Relaxed structures: I4/mmm Ba3In2O6(001) on P42/mnm TiO2(100)

3 cells of Ba3In2O6(001) on 4 of TiO2(100), with [1-10] along [001]; the film is strained by +3.2% and −0.2% in the plane and −0.9% along its normal. The learned potential PET-MAD placed the film on the substrate, for up to three pairs of terminations. DFT then relaxed up to 6 Å on each side of the interface, with the rest of the substrate held and the rest of the film rigid, and the same atoms of each slab alone.

The interface (27 Ba, 18 In, 118 O and 32 Ti atoms), relaxed in r2SCAN+rVV10:
195
Lattice="-5.9148 0 0 -2.9574 -9.175 0 0 0 64" pbc="T T F"
O -5.917 -7.46 7.401
O -2.959 -7.46 7.401
O -5.917 -2.873 7.401
O -2.959 -2.873 7.401
Ti -7.397 -6.964 8.376
Ti -4.44 -6.964 8.376
Ti -4.44 -2.377 8.376
Ti -1.482 -2.377 8.376
O -5.912 -5.762 9.158
O -2.955 -5.762 9.158
O -5.912 -1.175 9.158
O -2.955 -1.175 9.158
O -7.393 -8.17 9.745
O -4.435 -8.17 9.745
O -4.435 -3.583 9.745
O -1.478 -3.583 9.745
Ti -5.925 -4.62 10.618
Ti -2.967 -4.62 10.618
Ti -5.925 -0.033 10.618
Ti -2.967 -0.033 10.618
O -7.394 -5.435 11.513
O -4.437 -5.435 11.513
O -4.437 -0.848 11.513
O -1.479 -0.848 11.513
O -5.914 -7.725 12.027
O -2.957 -7.725 12.027
O -5.914 -3.138 12.027
O -2.957 -3.138 12.027
Ti -7.393 -6.881 12.932
Ti -4.436 -6.881 12.932
Ti -4.436 -2.294 12.932
Ti -1.479 -2.294 12.932
O -5.915 -5.983 13.829
O -2.957 -5.983 13.829
O -5.915 -1.396 13.829
O -2.957 -1.396 13.829
O -7.393 -8.277 14.327
O -4.436 -8.277 14.327
O -4.436 -3.689 14.327
O -1.479 -3.689 14.327
Ti -5.915 -4.588 15.225
Ti -2.957 -4.588 15.225
Ti -2.957 0 15.225
Ti 0 0 15.225
O -7.394 -5.485 16.123
O -4.436 -5.485 16.123
O -4.436 -0.898 16.123
O -1.479 -0.898 16.123
O -5.915 -7.779 16.621
O -2.957 -7.779 16.621
O -5.915 -3.192 16.621
O -2.957 -3.192 16.621
Ti -7.393 -6.881 17.519
Ti -4.436 -6.881 17.519
Ti -4.436 -2.294 17.519
Ti -1.479 -2.294 17.519
O -5.915 -5.983 18.417
O -2.957 -5.983 18.417
O -5.915 -1.396 18.417
O -2.957 -1.396 18.417
O -7.393 -8.277 18.915
O -4.436 -8.277 18.915
O -4.436 -3.689 18.915
O -1.479 -3.689 18.915
Ti -5.915 -4.588 19.813
Ti -2.957 -4.588 19.813
Ti -2.957 0 19.813
Ti 0 0 19.813
O -7.41 -5.478 20.617
O -4.428 -5.465 20.623
O -4.452 -0.903 20.771
O -1.459 -0.927 20.766
O -5.881 -7.787 21.133
O -2.967 -7.756 21.128
O -2.951 -3.221 21.339
O -5.941 -3.279 21.454
Ti -7.354 -6.956 21.952
Ti -4.318 -6.824 22.068
Ti -1.505 -2.275 22.169
Ti -4.329 -2.249 22.287
O -5.917 -5.845 22.686
O -2.946 -5.854 22.89
O -2.945 -1.439 23.104
O -5.918 -1.341 23.211
O -7.451 -8.007 23.422
O -4.439 -8 23.478
O -4.377 -3.572 23.88
O -1.546 -3.606 23.938
Ti -5.899 -4.676 24.013
Ti -2.965 -9.04 24.278
Ti -2.907 -4.924 24.682
O -4.623 -5.792 25.044
Ti -5.883 -7.758 25.102
O -7.211 -5.852 25.051
O -7.388 -8.912 25.54
O -4.387 -8.954 25.58
Ba -3.004 -1.805 26.302
O -2.937 -4.443 26.608
O -5.759 -2.075 26.722
O -5.868 -7.305 26.854
Ba -2.917 -7.485 27.273
Ba -5.887 -4.572 27.254
In -5.874 -1.512 28.663
In -2.925 -4.464 28.832
In -5.872 -7.651 28.909
O -7.401 -9.082 29.176
O -4.332 -9.087 29.177
O -4.394 -6.052 29.18
O -7.373 -6.046 29.177
O -1.429 -3.041 29.248
O -4.41 -3.05 29.294
Ba -2.918 -1.483 30.918
Ba -2.918 -7.601 31.034
Ba -5.88 -4.512 31.028
O -7.355 -9.117 32.786
O -4.401 -9.116 32.787
O -7.358 -6.057 32.787
O -4.397 -6.059 32.786
O -4.401 -2.999 32.787
O -1.44 -3 32.786
In -5.878 -7.586 33.164
In -2.921 -4.528 33.164
In -5.878 -1.469 33.164
Ba -2.921 -7.585 34.893
Ba -5.879 -4.526 34.893
Ba -2.921 -1.468 34.893
O -5.879 -7.586 35.238
O -2.922 -4.528 35.238
O -5.879 -1.47 35.238
O -2.922 -7.589 37.421
O -5.879 -4.53 37.421
O -2.922 -1.472 37.421
Ba -5.879 -7.585 37.765
Ba -2.922 -4.527 37.765
Ba -5.879 -1.468 37.765
In -2.922 -7.587 39.495
In -5.879 -4.529 39.495
In -2.922 -1.47 39.495
O -7.357 -9.116 39.871
O -4.399 -9.117 39.872
O -7.356 -6.059 39.872
O -4.4 -6.057 39.871
O -4.399 -3.001 39.872
O -1.443 -2.999 39.871
Ba -5.879 -7.587 41.664
Ba -2.922 -4.529 41.664
Ba -5.879 -1.47 41.664
O -7.358 -9.116 43.457
O -4.397 -9.117 43.456
O -7.355 -6.059 43.456
O -4.401 -6.057 43.457
O -4.397 -3 43.456
O -1.444 -2.999 43.457
In -2.921 -7.586 43.834
In -5.878 -4.528 43.834
In -2.921 -1.469 43.834
Ba -5.879 -7.585 45.564
Ba -2.921 -4.526 45.564
Ba -5.879 -1.468 45.564
O -2.922 -7.586 45.908
O -5.879 -4.528 45.908
O -2.922 -1.47 45.908
O -5.879 -7.589 48.092
O -2.922 -4.53 48.092
O -5.879 -1.472 48.092
Ba -2.922 -7.585 48.435
Ba -5.879 -4.527 48.435
Ba -2.922 -1.468 48.435
In -5.879 -7.587 50.166
In -2.922 -4.529 50.166
In -5.879 -1.47 50.166
O -7.356 -9.117 50.543
O -4.4 -9.116 50.542
O -7.357 -6.057 50.542
O -4.399 -6.059 50.543
O -4.4 -2.999 50.542
O -1.442 -3.001 50.543
Ba -2.922 -7.587 52.34
Ba -5.88 -4.529 52.34
Ba -2.922 -1.471 52.34
O -7.354 -9.114 54.138
O -4.402 -9.116 54.136
O -7.359 -6.057 54.136
O -4.396 -6.056 54.138
O -4.402 -2.999 54.136
O -1.439 -2.998 54.138
In -5.875 -7.583 54.519
In -2.918 -4.525 54.519
In -5.875 -1.467 54.519
Ba -2.916 -7.586 56.236
Ba -5.874 -4.528 56.236
Ba -2.916 -1.47 56.236
O -5.877 -7.58 56.57
O -2.92 -4.521 56.57
O -5.877 -1.463 56.57

The strained slab of I4/mmm Ba3In2O6(001) alone (27 Ba, 18 In and 54 O atoms), relaxed in r2SCAN+rVV10:
99
Lattice="-5.9148 0 0 -2.9574 -9.175 0 0 0 43.2" pbc="T T F"
O -5.726 -7.783 6.717
O -3.136 -4.718 6.715
O -5.709 -1.646 6.716
Ba -3.018 -7.439 7.032
Ba -5.802 -4.367 7.027
Ba -2.984 -1.313 7.035
In -2.929 -4.515 8.748
In -5.89 -7.57 8.752
In -5.881 -1.454 8.752
O -7.34 -9.12 9.129
O -4.393 -9.133 9.142
O -7.378 -6.062 9.083
O -1.446 -3.008 9.07
O -4.409 -6.074 9.175
O -4.413 -3.01 9.18
Ba -2.926 -7.6 10.93
Ba -5.886 -4.541 10.929
Ba -2.922 -1.482 10.93
O -7.361 -9.132 12.718
O -4.407 -9.131 12.72
O -7.364 -6.072 12.72
O -4.403 -6.074 12.718
O -4.407 -3.014 12.72
O -1.446 -3.015 12.718
In -5.884 -7.601 13.096
In -2.927 -4.543 13.096
In -5.884 -1.484 13.096
Ba -2.927 -7.6 14.826
Ba -5.885 -4.541 14.826
Ba -2.927 -1.483 14.826
O -5.885 -7.601 15.17
O -2.928 -4.543 15.17
O -5.885 -1.485 15.17
O -2.928 -7.604 17.354
O -5.885 -4.545 17.354
O -2.928 -1.487 17.354
Ba -5.885 -7.6 17.698
Ba -2.928 -4.542 17.698
Ba -5.885 -1.483 17.698
In -2.928 -7.602 19.428
In -5.885 -4.544 19.428
In -2.928 -1.485 19.428
O -7.363 -9.13 19.804
O -4.405 -9.133 19.805
O -7.362 -6.074 19.805
O -4.406 -6.072 19.804
O -4.405 -3.016 19.805
O -1.448 -3.014 19.804
Ba -5.885 -7.602 21.597
Ba -2.928 -4.543 21.597
Ba -5.885 -1.485 21.597
O -7.364 -9.131 23.39
O -4.403 -9.132 23.389
O -7.361 -6.074 23.389
O -4.407 -6.072 23.39
O -4.403 -3.015 23.389
O -1.449 -3.014 23.39
In -2.927 -7.601 23.767
In -5.884 -4.543 23.767
In -2.926 -1.484 23.767
Ba -5.885 -7.6 25.496
Ba -2.927 -4.541 25.496
Ba -5.885 -1.483 25.496
O -2.928 -7.601 25.841
O -5.885 -4.543 25.841
O -2.928 -1.485 25.841
O -5.885 -7.604 28.024
O -2.928 -4.545 28.024
O -5.885 -1.487 28.024
Ba -2.928 -7.6 28.368
Ba -5.885 -4.542 28.368
Ba -2.928 -1.483 28.368
In -5.885 -7.602 30.098
In -2.928 -4.544 30.098
In -5.885 -1.485 30.098
O -7.362 -9.133 30.475
O -4.406 -9.13 30.475
O -7.363 -6.072 30.475
O -4.405 -6.074 30.475
O -4.406 -3.014 30.475
O -1.447 -3.016 30.475
Ba -2.928 -7.603 32.273
Ba -5.886 -4.544 32.273
Ba -2.928 -1.486 32.273
O -7.36 -9.129 34.071
O -4.407 -9.131 34.068
O -7.365 -6.072 34.068
O -4.402 -6.071 34.071
O -4.407 -3.014 34.068
O -1.445 -3.013 34.071
In -5.881 -7.598 34.452
In -2.924 -4.54 34.452
In -5.881 -1.482 34.452
Ba -2.922 -7.601 36.169
Ba -5.879 -4.543 36.169
Ba -2.922 -1.485 36.169
O -5.883 -7.595 36.503
O -2.925 -4.536 36.503
O -5.883 -1.478 36.503
